Relaxed point defects in RuMg9TlRb3F30N6H24 (P1)

Each is one defect in a periodic cell, named by the atoms that it adds and removes. Nearby atoms may have rearranged, and its site needn't be the most stable one. Unless it was free, the lattice is the bulk crystal's, which may come from another functional.

Ru in place of one F atom (F29H24Mg9N6Rb3Ru2Tl, charge -1), loosely relaxed in r2SCAN:
74
Lattice="-9.0809 0.0205 0.0152 1.8297 0.7907 -8.8767 3.6515 -8.3551 -0.0065" pbc="T T T"
F 3.605 -3.429 -8.856
H 1.58 -2.02 -8.822
Ru 1.776 0.734 -8.817
F -2.654 0.694 -8.743
N 0.852 -2.62 -8.419
H -2.406 -4.119 -8.309
H 1.236 -3.557 -8.233
F -1.796 -6.845 -8.135
F 4.432 -5.961 -7.97
Mg 0.054 -6.039 -7.899
F -1.773 -1.774 -7.915
F 1.773 -5.09 -7.652
H 0.519 -2.226 -7.533
Rb -4.534 -1.038 -7.51
H 3.284 -7.14 -7.251
Mg 3.615 -4.345 -7.093
H -1.069 -0.313 -7.147
F -0.856 -4.373 -6.986
F 1.757 -0.31 -7.013
F -3.654 -3.565 -6.585
N -0.888 0.563 -6.649
H 1.864 -7.377 -6.39
F 0.151 -6.985 -6.181
Mg -1.831 -2.764 -6.171
F -6.339 -2.747 -6.141
F 0.004 -1.983 -5.768
H -0.33 0.392 -5.806
Tl -2.749 -6.148 -5.74
H 0.332 -4.331 -5.718
F 3.34 -5.459 -5.495
F -2.726 -1.174 -5.3
Mg 1.796 -1.203 -5.257
H 1.784 -4.975 -5.159
N 0.885 -4.552 -4.883
F -5.457 -0.336 -4.873
H -5.219 -2.69 -4.797
F 0.849 0.395 -4.456
Mg 0.058 -7.939 -4.431
F -1.797 -3.658 -4.414
H 1.074 -3.698 -4.351
H 0.338 -5.214 -4.314
H -3.728 -3.114 -4.197
F 1.854 -7.197 -3.937
N -4.65 -2.755 -3.947
F -3.93 -5.059 -3.82
F -0.779 -6.287 -3.673
Mg 3.625 -6.275 -3.644
F 1.728 -2.266 -3.535
H -4.558 -1.849 -3.484
H -5.071 -3.446 -3.324
Rb -0.91 -1.379 -3.066
H -5.904 0.061 -3.013
H -2.968 -6.254 -2.707
F 2.677 -4.789 -2.681
Mg -1.932 -4.715 -2.745
F -3.634 -0.591 -2.645
F -0.073 -4.026 -2.16
H -7.114 -0.614 -2.167
N -6.298 -0.014 -2.081
F -5.355 -7.314 -1.804
F -2.729 -3.134 -1.76
Mg 1.811 -3.298 -1.747
H -5.643 -0.529 -1.515
Rb 0.865 -6.602 -1.353
Ru -3.262 -6.592 -1.24
F -5.441 -2.482 -1.248
H -1.796 -5.984 -0.864
H -4.259 -4.117 -0.854
F 0.879 -1.758 -0.83
Mg -3.663 -1.634 -0.841
H -5.382 -5.232 -0.538
F -1.899 -0.838 -0.497
N -4.39 -5.025 -0.428
H -1.75 -3.475 -0.213

Ru in place of one F atom (F29H24Mg9N6Rb3Ru2Tl, charge -3, atomic moments summing to 1.9 μB), loosely relaxed in r2SCAN:
74
Lattice="-9.0809 0.0205 0.0152 1.8297 0.7907 -8.8767 3.6515 -8.3551 -0.0065" pbc="T T T"
N 0.922 -2.568 -8.742
H -3.134 -3.511 -8.611
H 1.319 -3.48 -8.511
Mg 0.157 -5.917 -8.088
Ru -3.503 -7.466 -8.046
F 3.942 -5.884 -7.912
H 0.561 -2.154 -7.886
F -1.877 -1.697 -7.946
H -1.61 -5.367 -7.677
F 1.738 -4.943 -7.571
Rb -4.592 -0.944 -7.593
H -1.003 -0.224 -7.327
H 3.23 -7.008 -7.133
Mg -5.476 -4.235 -7.064
F 1.565 -0.926 -7.025
F -0.529 -3.862 -6.94
F -3.653 -3.45 -6.663
N -0.91 0.549 -6.662
H 1.802 -7.505 -6.382
F 0.186 -6.979 -6.249
Mg -1.81 -2.679 -6.142
F -6.251 -2.811 -6.007
Tl -2.634 -6.18 -5.91
H 0.382 -4.278 -5.776
H -0.378 0.233 -5.848
F -0.119 -1.867 -5.434
F 3.557 -5.322 -5.34
F -2.785 -1.156 -5.321
H 1.821 -4.966 -5.162
Mg 1.78 -1.283 -5.208
N 0.907 -4.575 -4.917
H -5.077 -2.894 -4.798
F -5.429 -0.46 -4.821
Mg -3.608 0.399 -4.474
F 0.924 0.362 -4.463
H 0.36 -5.272 -4.406
H 1.057 -3.763 -4.318
F -1.838 -3.586 -4.334
H -3.563 -3.416 -4.239
F 1.871 -7.196 -4.054
N -4.472 -3.012 -3.973
Mg -5.354 -6.332 -3.683
F 1.85 -2.292 -3.557
F -0.712 -6.413 -3.521
H -4.297 -2.104 -3.531
H -4.944 -3.633 -3.317
F -3.592 -5.563 -3.055
H -5.94 -0.244 -3.14
Rb -0.887 -1.312 -2.915
Mg -1.756 -4.841 -2.792
F 2.754 -4.774 -2.783
F -3.657 -0.65 -2.724
H -3.141 -7.306 -2.493
F 0.064 -4.038 -2.343
N -6.365 0.137 -2.285
F -5.357 -7.228 -2.013
H -7.086 -0.485 -1.888
Mg 1.868 -3.289 -1.833
F -2.726 -3.199 -1.838
H -2.02 -8.081 -1.548
Rb 1.078 -6.654 -1.4
F -5.455 -2.343 -1.4
H -5.298 -4.762 -1.286
F 1.016 -1.8 -1.07
F -1.581 -5.725 -1.031
H -3.803 -4.266 -0.9
Mg -3.709 -1.631 -0.904
N -4.604 -4.781 -0.55
H -1.657 -3.463 -0.55
F -2.02 -0.924 -0.47
H -0.193 -2.719 -0.24
F -0.854 -8.324 -0.091
Ru -4.131 -6.752 -0.103
F 1.801 -4.161 -0.024

Ru in place of one F atom (F29H24Mg9N6Rb3Ru2Tl, charge +2, atomic moments summing to 1 μB), loosely relaxed in r2SCAN:
74
Lattice="-9.0809 0.0205 0.0152 1.8297 0.7907 -8.8767 3.6515 -8.3551 -0.0065" pbc="T T T"
H 1.64 -1.855 -8.789
Ru -3.52 -7.448 -8.702
N 0.948 -2.535 -8.468
H -2.979 -4.013 -8.374
H 1.421 -3.43 -8.327
Mg 0.456 -5.876 -8.144
F 4.346 -6.007 -7.972
F -1.761 -1.787 -7.977
Ru -1.974 -6.513 -7.684
H 0.546 -2.219 -7.578
F 1.969 -5.016 -7.544
Rb -4.448 -1.102 -7.544
H 3.18 -7.118 -7.256
F -0.904 -4.579 -7.26
H -1.116 -0.323 -7.196
Mg -5.378 -4.273 -7.066
F 1.681 -0.282 -7.045
F -3.534 -3.644 -6.71
N -0.943 0.54 -6.664
F -0.074 -6.956 -6.462
H 1.816 -7.452 -6.334
Mg -1.807 -2.762 -6.208
F -6.247 -2.736 -6.143
H -0.345 0.343 -5.855
H 0.483 -4.292 -5.769
F 0.02 -2.09 -5.812
Tl -2.916 -6.141 -5.333
F -5.421 -5.361 -5.306
Mg 1.806 -1.282 -5.284
F -2.737 -1.198 -5.345
H 1.861 -4.997 -5.138
N 0.954 -4.577 -4.911
H -5.092 -2.8 -4.812
F -5.502 -0.349 -4.845
F -1.86 -3.82 -4.464
H 0.362 -5.249 -4.408
Mg -3.647 0.333 -4.438
F 0.85 0.383 -4.433
H 1.121 -3.747 -4.327
H -3.604 -3.332 -4.221
F 1.788 -7.182 -4.043
N -4.531 -2.975 -3.969
Mg 3.548 -6.386 -3.579
F -0.873 -6.337 -3.638
F 1.783 -2.245 -3.534
H -5.033 -3.656 -3.392
H -4.4 -2.1 -3.448
F -3.6 -5.649 -3.114
Rb -0.915 -1.416 -3.113
H -6.003 -0.133 -3.134
F -6.296 -4.776 -2.686
F -3.677 -0.644 -2.702
Mg -1.722 -4.726 -2.648
H -3.06 -7.227 -2.306
F 0.049 -3.965 -2.216
N -6.349 0.173 -2.215
H -7.09 -0.459 -1.902
Mg 1.865 -3.264 -1.795
F -2.679 -3.225 -1.761
F -5.4 -7.264 -1.68
H -5.576 0.142 -1.539
Rb 0.957 -6.559 -1.44
F -5.422 -2.42 -1.325
H -5.016 -5.616 -0.971
F -1.76 -5.764 -0.944
H -4.787 -3.962 -0.922
Mg -3.604 -1.631 -0.922
F -8.11 -1.502 -0.79
H -3.513 -4.991 -0.561
N -4.526 -4.859 -0.485
F -1.862 -0.827 -0.547
H -1.615 -3.399 -0.307
F -4.503 0.015 -0.095
F -7.209 -4.161 -0.001

Ru in place of one F atom (F29H24Mg9N6Rb3Ru2Tl, charge -2, atomic moments summing to 1 μB), loosely relaxed in r2SCAN:
74
Lattice="-9.0809 0.0205 0.0152 1.8297 0.7907 -8.8767 3.6515 -8.3551 -0.0065" pbc="T T T"
N 0.917 -2.522 -8.654
H -3.05 -3.581 -8.608
H 1.346 -3.431 -8.46
Ru -3.729 -7.37 -7.998
Mg 0.13 -5.846 -8.027
F 4 -5.838 -7.981
F -1.853 -1.726 -7.969
H 0.507 -2.18 -7.789
H -1.696 -5.528 -7.687
F 1.78 -4.955 -7.577
Rb -4.502 -0.92 -7.62
H -1.058 -0.175 -7.366
H 3.08 -6.939 -7.126
Mg -5.457 -4.207 -7.069
F 1.977 -0.853 -7.115
F -0.572 -4.016 -6.971
F -3.614 -3.486 -6.665
N -0.996 0.585 -6.68
H 1.704 -7.525 -6.38
F 0.13 -6.953 -6.24
Mg -1.784 -2.698 -6.186
F -6.246 -2.834 -5.984
H -0.431 0.289 -5.878
Tl -2.684 -6.151 -5.793
H 0.388 -4.311 -5.743
F -0.029 -1.855 -5.679
F 3.588 -5.347 -5.369
Mg 1.827 -1.277 -5.259
F -2.743 -1.155 -5.334
H 1.835 -4.978 -5.161
N 0.933 -4.573 -4.895
H -5.071 -2.905 -4.784
F -5.423 -0.427 -4.842
Mg -3.609 0.399 -4.465
F 0.905 0.358 -4.531
F -1.792 -3.617 -4.377
H 0.398 -5.248 -4.343
H 1.117 -3.738 -4.333
H -3.541 -3.392 -4.244
F 1.859 -7.185 -4.064
N -4.452 -3.008 -3.967
Mg -5.383 -6.337 -3.679
F 1.808 -2.275 -3.577
F -0.744 -6.394 -3.522
H -4.291 -2.095 -3.528
H -4.904 -3.635 -3.3
F -3.596 -5.581 -3.073
H -5.931 -0.233 -3.139
Rb -0.874 -1.339 -2.975
Mg -1.764 -4.823 -2.752
F 2.757 -4.771 -2.766
F -3.659 -0.648 -2.73
H -3.163 -7.324 -2.503
F 0.044 -4.043 -2.288
N -6.368 0.131 -2.285
F -5.373 -7.275 -2.024
H -7.075 -0.517 -1.898
Mg 1.854 -3.269 -1.818
F -2.705 -3.212 -1.831
H -2.017 -8.078 -1.554
Rb 1.022 -6.638 -1.42
F -5.451 -2.362 -1.406
H -5.265 -4.792 -1.282
F -1.711 -5.739 -0.976
F 1.018 -1.755 -1.043
H -3.738 -4.373 -0.914
Mg -3.717 -1.633 -0.924
N -4.557 -4.861 -0.559
H -1.646 -3.414 -0.485
F -2.039 -0.912 -0.471
F -0.898 -8.294 -0.08
Ru -4.208 -6.86 -0.107
H -0.212 -2.639 -0.118
F -7.262 -4.116 0.006

Ru in place of one N atom (F30H24Mg9N5Rb3Ru2Tl, charge +1, atomic moments summing to 1.9 μB), loosely relaxed in r2SCAN:
74
Lattice="-9.0809 0.0205 0.0152 1.8297 0.7907 -8.8767 3.6515 -8.3551 -0.0065" pbc="T T T"
H 1.966 -2.901 -8.875
Ru 1.803 0.777 -8.856
Ru 0.485 -3.167 -8.482
F -1.804 -6.781 -8.438
H -2.991 -4.115 -8.297
F 4.452 -6.01 -7.96
H 0.59 -1.69 -7.982
Mg 0.038 -6.092 -7.939
F -1.868 -1.755 -7.95
F 1.764 -5.15 -7.573
Rb -4.561 -1.049 -7.522
H 3.231 -7.115 -7.191
F -0.863 -4.339 -7.166
H 0.929 -2.354 -7.222
Mg 3.593 -4.323 -7.099
H -1.114 -0.298 -7.147
F -7.244 -0.114 -7.046
F -3.597 -3.622 -6.696
N -0.937 0.562 -6.617
H 1.813 -7.396 -6.338
F 0.039 -7.003 -6.207
Mg -1.839 -2.718 -6.159
F -6.266 -2.741 -6.094
H 0.471 -4.338 -5.785
H -0.384 0.347 -5.779
Tl -2.738 -6.135 -5.685
F -0.062 -1.959 -5.572
F 3.587 -5.387 -5.376
F -2.777 -1.199 -5.298
Mg 1.796 -1.242 -5.229
H 1.852 -5.01 -5.123
N 0.942 -4.583 -4.914
H -5.123 -2.83 -4.797
F -5.49 -0.371 -4.814
F -1.9 -3.79 -4.459
H 0.358 -5.233 -4.379
H 1.096 -3.736 -4.357
Mg -3.63 0.368 -4.408
F 0.86 0.38 -4.438
H -3.639 -3.397 -4.24
F 1.826 -7.195 -3.958
N -4.545 -3.005 -3.965
F -0.884 -6.358 -3.571
Mg 3.624 -6.367 -3.631
F 1.816 -2.246 -3.526
H -4.378 -2.128 -3.463
H -5.045 -3.665 -3.361
F -3.612 -5.655 -3.066
Rb -0.95 -1.433 -3.069
H -5.976 -0.137 -3.133
F -6.284 -4.803 -2.678
Mg -1.806 -4.758 -2.721
F -3.659 -0.65 -2.635
H -3.082 -7.215 -2.393
F 0.064 -4.043 -2.422
N -6.348 0.2 -2.236
H -7.073 -0.444 -1.902
Mg 1.854 -3.274 -1.824
F 3.62 -7.375 -1.741
F -2.763 -3.241 -1.75
H -1.946 -8.134 -1.545
Rb 0.866 -6.538 -1.364
F -5.444 -2.459 -1.312
H -5.178 -5.686 -0.865
H -4.816 -4.066 -0.858
Mg -3.678 -1.657 -0.884
F -8.087 -1.528 -0.933
F -1.838 -5.73 -0.828
H -0.593 -3.125 -0.681
H -3.619 -5.213 -0.573
N -4.6 -4.973 -0.423
F -1.849 -0.709 -0.436
F -7.137 -4.223 -0.024
F -4.589 -0.019 -0.038

Ru in place of one N atom (F30H24Mg9N5Rb3Ru2Tl, charge +3), loosely relaxed in r2SCAN:
74
Lattice="-9.0809 0.0205 0.0152 1.8297 0.7907 -8.8767 3.6515 -8.3551 -0.0065" pbc="T T T"
F 0.997 -7.484 -8.854
H 1.704 -1.979 -8.741
F -1.842 -6.741 -8.448
N 0.941 -2.557 -8.391
H -2.989 -4.051 -8.345
H 1.292 -3.513 -8.271
F -4.472 -6.001 -8.038
F -1.772 -1.721 -7.977
Mg 0.145 -5.838 -7.926
F 1.913 -5.074 -7.572
Rb -4.471 -0.972 -7.564
H 0.592 -2.224 -7.483
H 3.256 -7.105 -7.295
H -1.112 -0.277 -7.201
F -7.244 -0.111 -7.156
Mg -5.446 -4.215 -7.084
F -0.852 -4.364 -7.032
F -3.572 -3.596 -6.729
N -0.916 0.6 -6.701
H 1.843 -7.316 -6.463
F 0.09 -6.913 -6.258
Mg -1.789 -2.748 -6.229
F -6.256 -2.637 -6.175
H -0.363 0.406 -5.858
Tl -2.692 -5.977 -5.828
F 0.028 -1.993 -5.829
H 0.34 -4.397 -5.678
F -5.404 -5.339 -5.388
F -2.743 -1.219 -5.324
Mg 1.779 -1.239 -5.304
H 1.855 -4.988 -5.242
N 0.984 -4.57 -4.897
H -5.081 -2.825 -4.872
F -5.526 -0.124 -4.821
F 0.809 0.332 -4.563
Mg -3.482 0.412 -4.604
F -1.896 -3.811 -4.405
H 1.215 -3.686 -4.423
H 0.54 -5.201 -4.231
H -3.601 -3.331 -4.238
F 1.841 -7.212 -3.963
N -4.551 -3.012 -4.011
Mg 3.635 -6.418 -3.717
F 1.811 -2.313 -3.596
F -0.832 -6.354 -3.497
H -5.069 -3.72 -3.473
H -4.49 -2.156 -3.458
Rb -0.919 -1.457 -3.183
F -3.423 -6.093 -3.098
Ru -2.193 -7.76 -2.845
F -6.181 -4.841 -2.698
F -4.057 -0.508 -2.707
Mg -1.736 -4.618 -2.578
H -7.218 -0.202 -2.597
H -6.517 -0.828 -2.429
F 0.065 -3.964 -2.222
F 3.662 -7.413 -1.787
Mg 1.899 -3.334 -1.829
F -2.738 -3.09 -1.771
H -1.79 -7.697 -1.262
H -2.711 -7.496 -1.349
Rb 0.942 -6.492 -1.338
F -5.465 -2.413 -1.329
H -4.962 -5.653 -0.937
H -4.731 -4.011 -0.9
F 0.882 -1.567 -0.888
F -1.795 -5.567 -0.794
Mg -3.728 -1.606 -0.839
H -3.475 -5.049 -0.464
F -1.781 -0.757 -0.516
N -4.491 -4.898 -0.441
H -1.654 -3.342 -0.194
F -7.214 -4.15 -0.009
Ru 0.006 -0.004 -0.041

Ru in place of one N atom (F30H24Mg9N5Rb3Ru2Tl, charge -1), loosely relaxed in r2SCAN:
74
Lattice="-9.0809 0.0205 0.0152 1.8297 0.7907 -8.8767 3.6515 -8.3551 -0.0065" pbc="T T T"
Ru -3.584 -7.534 -8.854
H 1.677 -1.964 -8.797
F 1.185 -7.533 -8.662
N 0.933 -2.557 -8.409
H -2.899 -4.19 -8.328
H 1.281 -3.511 -8.258
F -1.742 -6.664 -8.21
Mg 0.098 -5.981 -7.992
F 4.515 -5.904 -7.959
F -1.756 -1.766 -7.96
F 1.849 -5.047 -7.606
Rb -4.479 -0.973 -7.644
H 0.618 -2.184 -7.507
H 3.356 -7.137 -7.289
Mg -5.425 -4.282 -7.098
F -0.8 -4.341 -7.074
H -1.027 -0.274 -7.145
F -7.241 -0.228 -7.029
N 2.822 -7.749 -6.668
F -3.559 -3.562 -6.705
H 1.928 -7.306 -6.44
F 0.171 -6.894 -6.205
Mg -1.749 -2.752 -6.217
F -6.25 -2.718 -6.179
Tl -2.706 -6.163 -5.762
H 0.361 -4.442 -5.761
F 0.068 -1.973 -5.805
H -0.277 0.44 -5.812
F 3.579 -5.339 -5.391
F -2.651 -1.186 -5.332
H 1.843 -4.999 -5.185
Mg -7.182 -1.129 -5.245
F -5.296 -0.333 -5.176
N 0.943 -4.579 -4.927
H -5.089 -2.75 -4.886
F 4.469 -7.93 -4.55
H 1.128 -3.679 -4.46
Mg -3.555 0.388 -4.526
F -1.8 -3.693 -4.44
H 0.457 -5.202 -4.283
H -3.616 -3.12 -4.162
F 1.839 -7.141 -3.998
N -4.587 -2.842 -3.993
F -0.882 -6.36 -3.56
Mg -5.391 -6.283 -3.595
F 1.717 -2.363 -3.648
H -4.627 -1.952 -3.489
H -5.042 -3.57 -3.434
F -3.691 -5.236 -3.252
H -6.104 -0.647 -3.207
Rb -0.849 -1.345 -3.086
F -6.331 -4.73 -2.72
Mg -1.849 -4.684 -2.686
F -3.612 -0.508 -2.636
Ru -2.12 -7.828 -2.287
H -3.471 -7.087 -2.288
F -0.005 -4.011 -2.243
H -7.09 -0.174 -1.893
F 3.508 -7.224 -1.815
Mg 1.853 -3.225 -1.821
F -2.663 -3.135 -1.719
Rb 0.96 -6.516 -1.326
F -5.333 -2.609 -1.297
H -6.046 -0.373 -1.043
H -4.954 -5.836 -0.881
F -1.758 -5.783 -0.923
H -4.736 -4.158 -0.901
F 0.872 -1.758 -0.861
Mg -3.655 -1.566 -0.85
H -3.465 -5.205 -0.525
F -1.839 -0.828 -0.502
N -4.471 -5.042 -0.441
H -1.672 -3.351 -0.204
F -7.224 -4.163 -0.009

Ru in place of one Rb atom (F30H24Mg9N6Rb2Ru2Tl, charge +1), loosely relaxed in r2SCAN:
74
Lattice="-9.0809 0.0205 0.0152 1.8297 0.7907 -8.8767 3.6515 -8.3551 -0.0065" pbc="T T T"
H 0.121 -2.818 -8.78
F -1.944 -6.904 -8.603
H 1.696 -2.307 -8.482
H -2.911 -4.152 -8.287
N 0.897 -2.828 -8.119
Mg -0.025 -5.993 -8.016
F 4.488 -5.988 -8.009
H 1.209 -3.798 -7.955
F -1.761 -1.73 -8.022
F 1.82 -5.232 -7.622
Rb -4.514 -1.019 -7.543
H 0.587 -2.412 -7.224
H -1.15 -0.271 -7.17
F 1.719 -0.214 -7.246
H 3.263 -7.127 -7.102
F -0.9 -4.429 -7.08
Mg 3.654 -4.355 -7.15
F -3.575 -3.605 -6.73
N -0.98 0.562 -6.595
H 1.77 -7.353 -6.388
F 0.016 -6.975 -6.275
F -6.293 -2.737 -6.236
Mg -1.803 -2.716 -6.185
Tl -2.709 -6.14 -5.768
H 0.343 -4.425 -5.769
F 0.028 -1.984 -5.79
H -0.521 0.282 -5.723
F 3.599 -5.371 -5.422
F -2.75 -1.193 -5.386
Mg 1.799 -1.214 -5.274
H 1.829 -4.963 -5.18
N 0.914 -4.57 -4.93
H -5.066 -2.783 -4.924
F -5.467 -0.335 -4.914
Mg -3.557 0.35 -4.472
F 0.886 0.382 -4.477
F -1.845 -3.725 -4.443
H 1.068 -3.674 -4.447
H -3.55 -3.261 -4.362
H 0.404 -5.235 -4.336
N -4.49 -2.951 -4.091
F 1.807 -7.159 -4.023
Mg 3.603 -6.403 -3.709
F 1.897 -2.314 -3.653
F -0.859 -6.207 -3.587
H -4.94 -3.681 -3.537
H -4.399 -2.085 -3.548
H -5.868 0.119 -3.277
F -3.626 -5.485 -3.1
F 2.787 -4.86 -2.812
Mg -1.823 -4.66 -2.724
F -3.744 -0.573 -2.711
H -3.089 -7.028 -2.536
N -2.714 -7.978 -2.425
H -7.115 -0.297 -2.272
F 0.036 -3.619 -2.13
Mg -6.967 -3.318 -1.908
F 3.543 -7.176 -1.771
F -2.308 -2.763 -1.725
H -2.082 -8.028 -1.618
Rb 0.814 -6.43 -1.437
F -5.185 -2.642 -1.449
Ru -0.439 -1.675 -1.36
F -7.483 -1.654 -1.145
H -5.008 -5.707 -0.891
F -1.861 -5.621 -0.92
Mg -3.751 -1.494 -0.937
H -4.682 -4.065 -0.82
H -3.478 -5.193 -0.503
N -4.477 -4.983 -0.401
F -2.224 -0.455 -0.344
Ru -0.194 -0.107 -0.2
F -1.128 -8.316 -0.149
F -7.216 -4.184 -0.063

Ru in place of one Tl atom (F30H24Mg9N6Rb3Ru2, charge +1, atomic moments summing to 3.9 μB), loosely relaxed in r2SCAN:
74
Lattice="-9.0809 0.0205 0.0152 1.8297 0.7907 -8.8767 3.6515 -8.3551 -0.0065" pbc="T T T"
F -5.421 -3.365 -8.858
Ru -3.582 -7.515 -8.814
H 1.678 -1.947 -8.736
F -1.696 -6.698 -8.436
N 0.925 -2.566 -8.433
H -2.948 -4.093 -8.318
H 1.309 -3.505 -8.283
Mg 0.112 -5.882 -8.032
F -4.541 -5.931 -7.867
F -1.768 -1.732 -7.947
F 1.851 -5.1 -7.574
H 0.519 -2.226 -7.555
Rb -4.464 -1.043 -7.569
H 3.194 -7.099 -7.26
Mg -5.431 -4.293 -7.052
H -1.147 -0.282 -7.137
F -0.911 -4.445 -7.033
F 1.806 -0.235 -7.017
F -3.574 -3.622 -6.702
N 2.703 -7.755 -6.649
H 1.823 -7.338 -6.348
Ru -2.501 -6.678 -6.279
F -0.125 -6.92 -6.232
Mg -1.82 -2.802 -6.184
F -6.272 -2.708 -6.134
F 0.006 -2.017 -5.79
H -0.364 0.423 -5.815
H 0.366 -4.388 -5.726
F 3.585 -5.35 -5.362
Mg 1.774 -1.268 -5.261
F -2.758 -1.173 -5.322
H 1.836 -4.969 -5.122
N 0.913 -4.584 -4.88
F -5.535 -0.172 -4.941
H -5.073 -2.824 -4.815
F 4.547 -7.943 -4.529
Mg 0.064 -7.95 -4.411
F -1.865 -3.781 -4.437
H 1.054 -3.719 -4.351
H 0.382 -5.248 -4.303
H -3.614 -3.445 -4.25
F 1.857 -7.169 -3.997
N -4.505 -3.009 -3.979
Mg -5.399 -6.305 -3.633
F -0.851 -6.344 -3.6
F 1.806 -2.21 -3.53
H -4.302 -2.138 -3.478
H -5.036 -3.645 -3.372
F -3.586 -5.637 -3.1
Rb -0.917 -1.4 -3.098
H -5.962 -0.095 -3.1
F -6.28 -4.758 -2.675
Mg -1.797 -4.769 -2.696
F -3.666 -0.63 -2.673
H -3.08 -7.162 -2.395
N -2.702 -8.108 -2.228
F 0.023 -3.971 -2.224
H -7.092 -0.385 -1.905
Mg 1.85 -3.262 -1.792
F -5.415 -7.292 -1.723
F -2.678 -3.164 -1.719
H -1.969 -8.081 -1.51
Rb 0.943 -6.534 -1.355
F -5.428 -2.425 -1.311
H -4.974 -5.707 -0.902
F -1.811 -5.71 -0.888
H -4.774 -4.049 -0.88
F -8.131 -1.557 -0.861
Mg -3.648 -1.604 -0.877
H -3.489 -5.069 -0.519
N -4.502 -4.931 -0.431
F -1.816 -0.757 -0.4
H -1.619 -3.384 -0.298
F -0.896 -8.311 -0.042

H in place of one N atom (F30H25Mg9N5Rb3RuTl, charge +2), loosely relaxed in r2SCAN:
74
Lattice="-9.0809 0.0205 0.0152 1.8297 0.7907 -8.8767 3.6515 -8.3551 -0.0065" pbc="T T T"
F -5.412 -3.372 -8.862
Ru -3.593 -7.527 -8.84
H 1.637 -1.855 -8.756
F -1.701 -6.637 -8.351
H 1.318 -3.455 -8.351
N 0.919 -2.516 -8.447
H -2.965 -4.087 -8.293
Mg 0.144 -6.043 -8.047
F 4.467 -5.945 -7.865
F -1.799 -1.814 -7.945
F 1.826 -5.093 -7.611
Rb -4.528 -0.953 -7.572
H 0.541 -2.208 -7.544
H 3.305 -7.163 -7.271
Mg 3.607 -4.276 -7.182
H -1.083 -0.313 -7.198
F -7.24 -0.208 -7.038
F -0.538 -4.379 -6.706
F -3.579 -3.639 -6.66
N -0.909 0.559 -6.684
H 1.841 -7.366 -6.456
F 0.111 -6.967 -6.232
F -6.268 -2.725 -6.17
Mg -1.846 -2.682 -6.135
H 0.127 -4.416 -5.958
Tl -2.747 -6.244 -5.846
F 0.019 -1.994 -5.787
H -0.395 0.353 -5.821
Mg 1.813 -1.183 -5.409
F 3.128 -5.256 -5.286
F -2.742 -1.198 -5.324
H 2.159 -5.016 -5.123
H 0.932 -4.57 -4.873
H -5.053 -2.793 -4.83
F -5.482 -0.345 -4.78
Mg -3.537 0.333 -4.497
F 0.87 0.365 -4.457
F -1.86 -3.741 -4.412
H 1.28 -3.472 -4.265
H 0.136 -5.395 -4.212
H -3.602 -3.379 -4.214
F 1.856 -7.182 -3.985
N -4.513 -2.969 -3.973
F -0.53 -6.026 -3.788
F 1.638 -2.637 -3.802
Mg 3.644 -6.415 -3.5
H -4.34 -2.08 -3.485
H -5.032 -3.605 -3.357
F -3.568 -5.616 -3.144
Rb -0.943 -1.372 -3.051
H -6.009 -0.118 -3.103
F -6.29 -4.769 -2.672
F -3.684 -0.577 -2.705
Mg -1.852 -4.639 -2.601
H -3.093 -7.192 -2.326
N -2.716 -8.141 -2.204
F 0.006 -3.99 -2.209
F -5.413 -7.266 -1.774
H -7.108 -0.4 -1.834
Mg 1.832 -3.33 -1.714
F -2.739 -3.156 -1.719
H -1.957 -8.144 -1.512
F -5.459 -2.445 -1.372
Rb 0.963 -6.604 -1.322
F -8.095 -1.604 -0.987
F -1.819 -5.729 -0.885
H -4.764 -4.11 -0.89
Mg -3.665 -1.612 -0.89
H -4.987 -5.778 -0.819
H -3.498 -5.138 -0.487
F -1.874 -0.82 -0.46
N -4.508 -4.974 -0.398
H -1.659 -3.309 -0.274
F -4.55 -0.017 -0.077

H in place of one Mg atom (F30H25Mg8N6Rb3RuTl, charge -1), loosely relaxed in r2SCAN:
74
Lattice="-9.0809 0.0205 0.0152 1.8297 0.7907 -8.8767 3.6515 -8.3551 -0.0065" pbc="T T T"
Ru -7.214 0.773 -8.856
H 1.936 -2.9 -8.717
H 1.127 -1.431 -8.609
N 1.008 -2.449 -8.543
F -1.682 -6.752 -8.383
H -3.11 -4.007 -8.213
F -1.729 -1.693 -7.983
F 4.54 -6.106 -7.941
Mg 0.036 -5.909 -7.938
H 0.655 -2.653 -7.607
Rb -4.529 -1.099 -7.554
F 1.798 -4.915 -7.425
H 3.342 -6.973 -7.165
H -1.001 -0.178 -7.219
F -0.792 -4.331 -7.019
F -7.198 -0.278 -6.993
H 2.237 -3.984 -6.883
N 2.784 -7.688 -6.658
F -3.392 -3.519 -6.672
H 1.857 -7.32 -6.412
F 2.531 -3.004 -6.313
F 0.123 -6.964 -6.206
Mg -1.729 -2.711 -6.198
Tl -2.97 -6.01 -5.872
F 0.04 -2 -5.762
H -0.363 0.434 -5.791
H 0.384 -4.541 -5.663
F -2.681 -1.159 -5.317
Mg 1.803 -1.234 -5.297
F 3.575 -5.516 -5.174
H 1.883 -5.083 -5.065
H -4.957 -3.304 -5.098
N 0.959 -4.679 -4.824
F -5.429 -0.502 -4.828
F -1.853 -3.761 -4.397
H 1.115 -3.775 -4.371
F 0.878 0.311 -4.399
Mg -3.608 0.386 -4.42
H 0.449 -5.299 -4.189
H -3.564 -3.399 -4.196
N -4.558 -3.131 -4.169
F 1.817 -7.221 -3.879
H -4.631 -2.141 -3.925
F 1.838 -2.292 -3.639
F -0.85 -6.381 -3.516
Mg 3.637 -6.418 -3.517
H -5.071 -3.709 -3.493
Rb -0.929 -1.419 -3.09
H -5.918 -0.144 -3.078
F -3.589 -5.645 -3.027
Mg -1.798 -4.801 -2.654
F -3.666 -0.655 -2.688
F -6.278 -4.757 -2.648
H -3.054 -7.195 -2.414
F -0.004 -3.983 -2.306
N -2.664 -8.126 -2.217
Mg 1.849 -3.213 -1.882
H -7.048 -0.401 -1.856
F -5.423 -7.294 -1.773
F -2.706 -3.228 -1.747
H -1.931 -8.055 -1.501
F -5.402 -2.43 -1.373
Rb 0.955 -6.489 -1.193
F -8.031 -1.544 -1.076
H -4.893 -4.141 -0.88
Mg -3.651 -1.615 -0.926
F -1.817 -5.707 -0.824
H -5.029 -5.8 -0.7
F -1.886 -0.785 -0.518
H -3.593 -5.046 -0.356
H -1.519 -3.515 -0.363
N -4.611 -4.949 -0.315
F 1.678 -4.025 -0.178
F -0.897 -8.286 -0.029
